Relaxed structures: P-3m1 PdTe2(0001) on P63/mmc WSe2(0001)

9 cells of PdTe2(0001) on 13 of WSe2(0001), with [1-210] along [7-5-20]; the film is strained by −2.2% and −2.2% in the plane and +3.0% along its normal. The learned potential PET-MAD placed the film on the substrate, for up to three pairs of terminations. DFT then relaxed up to 6 Å on each side of the interface, with the rest of the substrate held and the rest of the film rigid, and the same atoms of each slab alone.

The strained slab of P-3m1 PdTe2(0001) alone (27 Pd and 54 Te atoms), relaxed in r2SCAN+rVV10:
81
Lattice="-3.2993 11.4292 0 -8.2483 -8.5719 0 0 0 26.88" pbc="T T F"
Te -7.775 -5.162 6.691
Te -5.027 -2.305 6.69
Te -8.875 -1.352 6.69
Te -2.276 0.551 6.691
Te -6.126 1.506 6.691
Te -9.975 2.458 6.691
Te -3.376 4.363 6.69
Te -7.225 5.315 6.69
Te -4.476 8.173 6.69
Pd -7.226 -2.939 8.116
Pd -4.477 -0.083 8.116
Pd -8.325 0.87 8.117
Pd -1.727 2.775 8.115
Pd -5.576 3.728 8.116
Pd -9.425 4.68 8.116
Pd -2.827 6.585 8.115
Pd -6.676 7.538 8.116
Pd -3.927 10.395 8.116
Te -8.327 -7.383 9.511
Te -5.577 -4.527 9.511
Te -9.426 -3.574 9.51
Te -2.828 -1.669 9.511
Te -6.676 -0.716 9.511
Te -10.526 0.236 9.511
Te -3.927 2.141 9.51
Te -7.777 3.093 9.511
Te -5.027 5.951 9.511
Te -7.773 -5.162 12.017
Te -5.024 -2.305 12.017
Te -8.873 -1.353 12.017
Te -2.274 0.552 12.017
Te -6.123 1.505 12.017
Te -9.973 2.457 12.017
Te -3.374 4.362 12.017
Te -7.223 5.314 12.017
Te -4.474 8.172 12.017
Pd -7.224 -2.94 13.44
Pd -4.474 -0.082 13.44
Pd -8.323 0.87 13.44
Pd -1.725 2.775 13.44
Pd -5.574 3.727 13.44
Pd -9.423 4.68 13.44
Pd -2.825 6.585 13.44
Pd -6.674 7.537 13.44
Pd -3.924 10.394 13.44
Te -8.323 -7.384 14.862
Te -5.574 -4.527 14.862
Te -9.423 -3.574 14.862
Te -2.825 -1.669 14.862
Te -6.674 -0.717 14.862
Te -10.523 0.236 14.862
Te -3.924 2.14 14.862
Te -7.774 3.093 14.862
Te -5.024 5.95 14.862
Te -7.775 -5.164 17.367
Te -5.026 -2.307 17.367
Te -8.875 -1.354 17.367
Te -2.276 0.551 17.367
Te -6.126 1.503 17.367
Te -9.975 2.455 17.367
Te -3.376 4.36 17.367
Te -7.226 5.313 17.367
Te -4.476 8.17 17.367
Pd -7.225 -2.941 18.764
Pd -4.476 -0.084 18.764
Pd -8.325 0.869 18.764
Pd -1.726 2.774 18.764
Pd -5.575 3.726 18.764
Pd -9.425 4.679 18.764
Pd -2.826 6.583 18.764
Pd -6.675 7.536 18.764
Pd -3.926 10.393 18.764
Te -8.325 -7.385 20.19
Te -5.575 -4.528 20.19
Te -9.424 -3.575 20.19
Te -2.826 -1.671 20.19
Te -6.675 -0.718 20.19
Te -10.524 0.234 20.19
Te -3.925 2.139 20.19
Te -7.775 3.092 20.19
Te -5.025 5.949 20.19
